Relaxed structures: amorphous Si10As5Te50S35

A learned potential made each cell by melting and quenching, and DFT then relaxed it at 0 K.

A cell of the glass, with its volume free (As4S35Si10Te50), relaxed in r2SCAN+rVV10:
99
Lattice="14.6806 0 0 0 14.6806 0 0 0 14.6806" pbc="T T T"
Si 13.084 14.014 0.046
Te 0.401 0.831 0.08
S 7.284 6.252 0.232
Si 12.035 6.616 0.553
Te 7.597 2.176 0.939
S 0.475 10.789 1.05
Te 3.098 4.207 1.098
S 10.478 7.937 1.143
As 12.917 10.767 1.105
S 6.324 9.94 1.471
Te 8.717 13.199 1.511
S 12.603 12.922 1.841
Te 14.106 2.51 2.005
S 13.27 6.735 2.281
Te 2.215 7.449 2.454
Te 8.452 10.679 2.451
Te 3.547 11.498 2.71
Te 8.309 3.928 2.921
Si 11.724 8.107 2.88
Te 0.954 12.311 2.949
Te 4.619 1.808 3.3
S 10.762 3.782 3.283
S 12.449 10.068 3.255
S 7.927 14.546 3.386
Te 4.608 7.952 3.698
Te 5.288 5.204 3.834
Te 8.353 7.271 4.055
S 11.988 0.655 4.211
As 6.298 13.259 4.324
Te 0.392 1.396 4.351
S 10.746 7.539 4.689
Te 2.6 2.971 4.808
Si 11.06 2.477 4.915
S 10.415 12.491 5.13
S 5.217 0.367 5.246
Te 13.993 4.523 5.317
Te 3.673 10.836 5.44
Si 10.835 14.49 5.766
Te 1.026 8.506 5.911
S 9.495 1.488 6.024
Te 7.318 8.952 5.984
Te 2.425 13.279 6.156
Te 13.338 7.116 6.273
S 7.406 12.718 6.283
S 12.171 3.434 6.492
Te 5.896 4.779 6.485
Te 8.675 5.08 6.634
S 0.28 12.761 6.957
Si 11.05 12.072 7.122
Te 2.895 6.973 7.241
S 12.482 10.507 7.373
S 11.675 14.029 7.674
Te 5.704 12.895 8.003
S 10.434 7.809 8.227
Te 6.356 0.956 8.251
As 0.015 1.985 8.278
S 9.468 11.251 8.316
Te 2.626 1.509 8.585
Te 7.871 7.788 8.586
Si 10.982 9.773 8.741
Te 8.629 3.559 8.996
S 14.477 4.151 9.071
Te 5.903 9.793 9.058
Te 0.474 11.628 9.24
Te 3.311 8.188 9.67
Te 4.866 3.928 9.789
S 2.643 12.388 9.823
S 14.043 0.893 10.159
S 12.21 1.853 10.309
S 7.136 4.952 10.282
Si 13.148 3.743 10.675
S 11.597 9.977 10.772
Te 0.753 7.541 10.884
S 10.557 13.361 10.892
Te 2.599 14.614 10.873
S 11.574 5.152 10.993
Te 6.221 12.532 10.979
Te 6.138 0.747 11.057
As 9.709 11.222 11.328
Te 8.87 7.848 11.587
Te 3.161 4.667 11.789
Te 8.653 1.534 11.944
Te 0.553 9.922 12.184
S 14.156 3.908 12.552
Si 12.527 5.233 12.9
Si 11.28 13.204 12.85
Te 6.518 7.279 12.986
S 13.373 12.746 13.023
Te 3.278 9.827 13.088
Te 7.782 3.784 13.359
S 13.043 7.218 13.457
Te 3.64 2.576 13.576
S 10.149 11.529 13.562
Te 6.45 10.144 13.779
Te 5.64 13.277 13.859
Te 3.007 12.513 13.963
S 11.243 0.269 14.085
S 11.411 4.667 14.632
Te 3.114 6.81 14.568

A cell of the glass, with its volume free (As6S35Si10Te50), relaxed in r2SCAN+rVV10:
101
Lattice="14.7782 0 0 0 14.7782 0 0 0 14.7782" pbc="T T T"
Te 7.031 8.383 0.009
S 3.738 10.482 0.147
S 2.54 0.93 0.152
Te 3.271 6.584 0.243
Si 2.981 13.638 0.395
S 0.366 9.224 0.524
Te 11.163 6.908 0.554
S 1.096 12.641 0.629
Te 8.018 2.018 0.887
Si 1.809 10.668 1.082
S 8.91 11.952 1.175
Te 5.585 6.226 1.797
Te 10.97 1.036 1.908
Te 11.204 4.618 2.136
Si 4.23 11.21 2.123
Te 12.312 11.703 2.144
S 4.26 13.364 2.09
Te 9.527 8.632 2.156
Te 13.782 0.574 2.342
Te 4.902 3.423 2.291
Te 14.707 3.177 2.599
Te 8.444 4.389 2.613
Te 13.873 9.406 2.589
S 6.003 10.485 2.942
S 2.48 10.473 3.11
As 7.183 12.483 3.131
Te 8.637 7.014 4.13
Te 9.873 0.25 4.304
S 8.653 11.495 4.538
Te 2.079 6.208 4.647
Te 3.809 3.522 4.797
Te 13.269 3.942 4.85
Te 0.938 13.095 4.96
S 2.463 0.177 5.159
S 5.976 13.361 5.16
S 0.732 8.222 5.274
Te 4.357 7.542 5.44
S 13.166 10.705 5.397
S 12.042 7.437 5.501
Te 13.321 14.373 5.473
Te 9.702 2.426 6.038
Te 5.861 4.911 6.068
Si 7.503 12.372 6.131
As 11.458 12.077 6.155
S 0.271 2.841 6.251
As 14.084 6.963 6.527
Te 6.946 2.161 6.562
Si 12.281 9.206 6.665
Si 2.772 0.178 7.276
S 10.615 10.239 7.395
S 8.788 13.612 7.354
S 3.744 2.046 7.551
S 12.633 13.333 7.605
S 6.932 10.983 7.674
Te 12.097 4.71 8.033
S 9.677 5.114 7.97
S 3.734 13.208 8.026
S 0.122 3.529 8.136
Te 3.471 8.223 8.148
S 13.61 8.475 8.148
S 0.905 11.133 8.161
Te 1.765 5.63 8.307
S 0.972 0.045 8.434
Te 5.922 7.068 8.927
Si 7.94 12.41 8.893
Si 1.8 12.911 8.913
Te 12.427 2.056 9.123
Te 7.188 2.454 9.334
Te 4.494 1.92 9.972
S 6.674 13.473 10.235
Te 10.133 0.858 10.264
Te 9.148 5.5 10.346
Si 0.852 10.625 10.26
S 9.374 11.687 10.306
Te 10.001 8.099 10.631
Te 6.781 9.019 10.633
S 2.061 9.017 10.776
S 13.518 10.588 10.781
Te 2.445 5.027 10.913
S 1.597 12.533 10.986
S 12.287 7.26 11.165
Te 12.451 14.431 11.245
Te 13.018 3.741 11.665
Si 8.029 12.657 11.676
Te 6.095 5.124 12.085
As 13.174 8.946 12.338
Te 0.826 6.758 12.434
As 3.285 0.567 12.78
Te 5.733 1.649 12.765
Te 5.138 7.935 12.822
S 7.02 11.401 13.031
S 8.961 14 13.025
Te 13.38 1.408 13.147
Te 10.891 9.997 13.322
S 3.933 13.243 13.321
Te 9.27 2.971 13.369
Te 8.449 5.654 13.739
Te 4.311 4.031 13.91
Te 14.124 4.977 14.047
Te 12.585 11.993 14.263
As 7.558 13.019 14.634

A cell of the glass, with its volume free (As4S35Si10Te50), relaxed in r2SCAN+rVV10:
99
Lattice="14.6784 0 0 0 14.6784 0 0 0 14.6784" pbc="T T T"
Te 9.38 12.383 0.113
Te 14.556 0.591 0.499
Te 11.002 1.41 0.57
As 14.15 8.16 0.554
As 2.603 4.373 0.775
Te 9.73 9.73 0.804
Te 3.306 14.621 1.105
Te 7.579 6.11 1.372
Te 5.028 7.222 1.37
S 1.214 9.33 1.369
Te 13.287 12.82 1.566
Te 5.776 13.485 2.033
Te 11.938 6.126 2.115
Te 4.88 10.796 2.177
S 6.991 1.393 2.331
S 1.605 5.738 2.313
S 3.953 3.52 2.405
Te 12.098 10.024 2.396
Te 9.111 0.508 3.009
Te 13.77 2.913 3.078
Te 11.062 3.905 3.465
Te 8.515 12.357 3.489
Te 7.608 9.204 3.586
Si 2.902 4.836 3.732
Te 0.247 9.243 3.802
Te 8.103 5.255 3.932
Te 12.118 13.74 3.986
Te 1.187 11.889 4.11
S 4.184 6.318 4.657
Te 9.577 7.606 4.817
Te 3.987 10.475 4.768
Te 13.952 0.88 4.899
Te 2.935 0.037 5.031
S 12.778 6.766 5.235
S 1.857 3.818 5.267
Te 10.979 10.405 5.349
S 5.357 3.21 5.458
Te 5.658 0.742 5.614
Te 6.197 9.081 5.93
Te 9.004 1.803 5.988
Te 7.142 12.559 5.986
Te 13.165 8.801 6.288
S 4 5.959 6.711
As 3.587 3.713 6.759
Te 0.874 11.582 6.962
Te 9.425 13.878 7.007
Te 2.168 8.867 7.112
Te 2.371 13.874 7.572
S 11.972 3.479 7.762
S 14.637 5.609 7.9
S 8.51 3.058 8.101
Te 9.998 10.818 8.084
Te 12.251 0.023 8.456
Te 5.641 0.95 8.739
S 11.405 6.814 8.727
Si 12.763 5.16 8.823
Te 5.858 12.875 8.944
S 7.882 6.316 8.986
Si 10.36 2.969 9.092
Te 12.249 12.003 9.15
S 3.214 9.285 9.239
S 1.606 2.901 9.612
S 5.083 4.109 9.718
Si 0.664 4.824 9.761
S 6.881 9.535 9.827
S 0.979 11.877 9.826
Si 9.783 6.172 9.958
S 10.864 1.157 10.135
S 14.545 8.558 10.369
Si 1.522 9.946 10.386
Te 8.23 12.84 10.547
Si 3.162 3.944 10.638
Si 7.518 7.662 10.591
S 2.244 5.875 10.723
S 10.183 4.256 10.806
S 13.484 4.751 10.797
S 6.458 1.201 11.181
S 9.453 7.595 11.519
As 5.351 9.472 11.532
Si 5.688 3.125 11.559
Te 3.994 12.871 11.618
S 5.937 7.306 11.979
S 3.71 2.974 12.439
Te 10.896 12.196 12.379
S 12.329 14.08 12.433
S 7.08 4.319 12.547
Si 0.229 8.583 12.473
S 2.056 9.732 12.452
Te 6.55 12.691 12.883
Te 0.002 13.373 13.151
S 6.556 10.297 13.324
Te 8.935 1.107 13.427
S 0.485 6.821 13.6
S 13.354 9.516 13.565
Te 12.599 3.305 13.992
Te 2.856 12.438 14.208
Te 10.968 5.508 14.261
S 4.045 5.801 14.413
Te 7.098 2.799 14.601

A cell of the glass, with its volume free (As6S35Si10Te50), relaxed in r2SCAN+rVV10:
101
Lattice="14.7385 0 0 0 14.7385 0 0 0 14.7385" pbc="T T T"
Te 2.595 9.528 0.129
Te 6.766 6.479 0.398
Te 13.318 10.493 0.492
Te 0.661 0.208 0.838
S 2.105 5.725 0.818
Te 7.026 13.499 0.76
S 11.654 3.49 0.856
Si 11.918 5.6 1.008
Te 5.443 4.035 1.22
Si 0.296 4.846 1.599
Te 11.198 9.359 1.813
S 10.091 6.043 1.997
Te 2.863 13.295 2.114
S 13.559 6.251 2.245
As 9.917 3.767 2.335
Te 13.166 0.034 2.491
Te 9.978 11.681 2.494
Te 4.532 1.79 3.037
Te 6.207 7.383 2.989
Te 5.502 11.864 3.023
Te 7.332 0.955 3.087
S 0.599 3.428 3.156
S 10.1 0.476 3.432
Te 2.203 7.902 3.615
Te 0.718 10.327 3.83
S 11.03 3.669 4.318
Te 6.929 5.178 4.512
Te 14.182 13.28 4.591
Te 2.135 14.527 4.591
Te 6.667 13.651 4.834
As 1.437 4.661 4.887
Te 11.295 12.134 4.909
S 9.158 8.908 5.018
Si 10.27 1.792 5.062
Te 4.697 3.519 5.173
Te 9.893 6.578 5.272
As 12.155 9.577 5.312
S 4.735 11.132 5.376
S 14.347 5.93 5.651
S 14.323 9.987 5.934
Te 5.542 8.956 6.064
S 8.464 1.9 6.201
Te 3.057 7.729 6.199
Te 1.089 2.591 6.521
S 11.643 1.373 6.649
Te 2.285 12.568 7.018
Te 9.22 9.94 7.301
S 11.582 9.412 7.527
Si 14.369 5.43 7.694
Te 6.436 5.933 7.704
S 9.803 13.67 7.72
Te 9.238 5.887 7.804
As 9.796 1.194 7.985
S 5.691 1.029 8.095
S 12.417 4.686 8.221
S 1.294 4.25 8.281
S 6.571 12.313 8.373
Te 0.57 14.096 8.531
Te 13.285 12.257 8.703
Te 2.087 10.172 8.854
S 14.473 7.036 9.129
Si 8.503 12.822 9.193
As 3.598 1.198 9.38
Si 6.054 14.16 9.361
Si 12.807 5.947 9.893
S 9.538 11.122 9.877
Te 4.477 9.965 10.248
S 11.831 0.997 10.398
Te 7.827 8.834 10.399
Te 6.463 6.29 10.543
S 4.27 14.055 10.528
S 7.859 14.344 10.539
S 4.449 2.895 10.666
S 11.342 7.289 10.662
Te 14.711 10.719 10.715
Te 9.226 3.654 10.924
S 1.413 1.462 10.98
Te 3.585 7.523 11.228
Te 12.224 13.507 11.476
S 13.018 4.682 11.601
Si 2.631 2.879 11.78
S 1.81 4.903 11.969
As 11.071 2.202 12.151
Si 11.452 5.94 12.322
Te 1.282 8.494 12.66
S 9.558 5.118 12.824
Te 11.98 10.522 12.768
Te 8.55 8.87 13.144
S 9.52 0.893 13.169
Te 6.23 12.045 13.154
Te 0.455 13.195 13.379
Te 9.434 11.6 13.499
Te 5.814 0.625 13.791
Te 3.006 12.086 13.76
S 2.991 2.616 13.916
Si 1.721 4.307 13.993
S 12.193 6.908 14.069
Te 11.201 14.201 14.099
Te 5.915 9.278 14.23
S 14.493 3.722 14.613
S 6.9 2.59 14.704

A cell of the glass, with its volume free (As4S35Si10Te50), relaxed in r2SCAN+rVV10:
99
Lattice="14.6774 0 0 0 14.6774 0 0 0 14.6774" pbc="T T T"
Te 12.485 8.874 0.046
Te 14.553 3.684 0.375
S 11.235 0.137 0.51
Si 6.409 10.884 0.835
Te 2.447 0.472 0.876
S 4.945 9.272 1.212
Te 9.629 6.849 1.468
Te 9.545 13.219 1.492
Te 1.812 5.049 1.863
Te 2.444 12.501 1.877
Te 12.116 10.88 1.982
Te 0.142 1.357 2.113
Te 12.109 6.013 2.083
Te 7.765 1.38 2.213
Te 5.542 3.118 2.408
Te 11.75 3.196 2.467
Te 1.751 9.414 2.587
S 7.076 11.728 2.583
Te 6.835 5.95 3.23
Te 8.044 8.534 3.328
Te 13.842 9.398 3.678
Te 4.149 6.458 3.842
S 4.179 2.016 4.016
Te 9.513 2.739 4.004
Te 11.076 13.295 3.961
Te 0.82 4.017 4.223
Te 0.47 12.717 4.441
Te 5.024 13.142 4.663
Te 3.219 10.457 4.951
Te 1.762 0.288 5.306
S 12.492 6.271 5.286
Te 5.768 9.129 5.417
Te 7.325 14.674 5.402
Te 9.091 11.886 5.467
Te 10.589 9.526 5.568
Te 0.316 6.363 5.673
Te 5.162 2.496 6.288
Te 13.393 2.419 6.356
Te 7.267 4.839 6.39
Te 11.475 4.478 6.533
S 9.157 6.42 6.478
Te 13.058 13.035 6.51
S 3.565 13.804 6.484
Te 3.43 6.44 6.551
S 6.711 10.862 6.669
Te 3.107 3.84 7.521
Te 12.424 10.555 7.455
As 8.7 8.236 7.84
S 0.818 8.934 8.022
Te 7.34 14.007 8.182
Te 8.872 1.576 8.557
S 3.635 11.045 8.743
Te 6.924 3.501 8.846
S 0.583 5.379 8.952
S 10.648 8.044 9.049
S 1.592 14.076 9.026
Te 13.736 2.32 9.067
Te 12.016 0.139 9.41
Si 2.171 9.746 9.499
Te 10.203 12.026 9.502
S 7.524 7.174 9.554
Si 0.756 7.433 9.553
As 3.946 0.58 10.04
Si 2.526 12.494 9.974
S 10.185 4.737 10.117
Si 9.463 6.761 10.263
S 2.656 7.877 10.418
S 13.755 7.848 10.784
S 1.205 11.056 10.872
S 6.967 11.312 10.868
S 2.55 2.105 11.02
S 0.841 4.925 10.968
S 4.661 5.045 11.129
Te 8.379 13.223 11.314
Te 13.816 13.88 11.302
S 5.741 1.581 11.355
Te 11.408 10.406 11.404
S 3.859 13.414 11.371
Si 4.292 3.032 11.822
As 13.573 5.8 11.846
Si 9.857 4.859 12.219
S 4.881 9.354 12.318
S 9.637 6.994 12.363
Si 6.381 10.784 12.811
S 8.228 3.665 12.879
Te 12.105 12.517 13.006
Si 4.607 5.496 13.221
S 11.384 4.192 13.5
S 10.13 1.014 13.716
S 14.475 6.201 13.807
S 4.147 3.534 13.909
S 6.353 6.532 13.921
S 3.171 6.945 13.898
Si 4.935 8.142 14.07
S 5.596 12.294 14.101
Te 0.495 9.42 14.172
S 7.845 9.981 14.158
Te 0.667 12.191 14.418
As 9.666 3.081 14.601

A cell of the glass, with its volume free (As6S35Si10Te50), relaxed in r2SCAN+rVV10:
101
Lattice="14.7952 0 0 0 14.7952 0 0 0 14.7952" pbc="T T T"
S 7.509 5.428 0.116
S 0.275 5.734 0.159
Te 11.3 13.563 0.163
S 4.134 4.483 0.264
Te 4.978 8.777 0.26
Te 2.286 14.158 0.837
Te 6.753 0.03 1.126
Te 7.615 10.566 1.064
Te 5.46 12.372 1.057
As 13.729 4.269 1.205
Si 5.726 5.428 1.316
Te 9.843 1.965 1.488
Te 1.167 10.707 1.599
S 0.488 2.639 1.7
Te 11.582 10.525 1.742
S 5.353 7.332 2.196
Te 13.787 11.963 2.793
Te 9.797 4.371 2.89
S 6.124 4.194 3.018
S 14.174 5.316 3.206
S 3.618 1.74 3.333
S 2.686 5.138 3.276
Te 8.892 7.818 3.296
Si 0.956 3.886 3.369
Te 11.615 8.243 3.374
Te 1.964 8.92 3.673
Te 7.183 0.271 3.829
Si 4.192 3.721 3.8
Te 11.67 0.499 3.897
Te 7.724 10.228 3.888
Te 9.473 13.539 4.034
Te 3.738 12.761 4.112
Te 1.086 13.573 4.676
S 0.739 2.758 5.143
Te 11.434 4.438 5.131
Te 0.017 9.454 5.449
As 2.812 1.852 5.566
S 4.281 3.588 5.919
As 9.869 2.501 6.048
Te 12.68 0.14 6.49
Te 11.7 11.797 6.549
S 0.955 5.828 6.572
Te 4.754 12.333 6.607
Te 6.549 6.125 6.829
Te 0.629 11.871 6.787
S 5.47 8.327 6.914
Te 9.128 7.097 6.967
Te 11.828 9.042 7.031
S 7.381 0.461 7.153
S 8.699 3.665 7.619
S 11.138 1.572 7.702
Te 4.881 0.022 7.756
S 12.305 5.324 7.844
Te 7.822 10.698 7.862
Si 14.354 5.117 8.063
S 2.313 8.858 8.103
Si 1.812 6.785 8.265
Te 9.779 12.479 8.42
Si 7.628 2.036 8.495
S 14.533 3.032 8.477
Te 1.846 14.678 8.485
Te 2.108 2.615 8.749
Si 4.225 8.079 8.659
S 3.716 6.014 8.858
Te 8.513 8.373 9.342
S 5.898 2.973 9.364
S 0.264 6.397 9.652
Te 11.493 8.984 9.9
Te 14.198 10.219 10.057
S 8.593 1.488 10.36
S 5.248 12.398 10.37
S 4.932 8.935 10.46
Te 11.793 5.39 10.706
As 3.634 10.867 10.664
Te 13.322 12.604 11.05
Si 7.217 2.941 11.07
S 12.492 3.143 11.291
Te 1.406 13.89 11.259
S 8.168 4.812 11.507
Te 9.069 11.667 11.685
S 3.583 0.184 12.114
S 14.387 3.198 12.17
S 2.212 4.884 12.225
Te 0.786 9.01 12.219
S 5.255 6.134 12.259
As 5.643 12.437 12.631
As 0.005 5.42 12.715
S 7.159 10.664 12.819
S 6.183 2.682 12.909
S 3.82 11.091 12.946
Te 9.474 14.05 12.919
Si 6.685 4.773 13.045
Te 11.235 8.638 13.126
Si 3.558 5.873 13.529
Te 11.243 5.877 13.537
Te 11.029 2.561 13.849
Te 13.246 0.435 13.907
Te 2.664 1.469 13.898
Te 0.443 12.925 13.932
Te 13.689 9.487 14.241
S 2.818 7.679 14.36
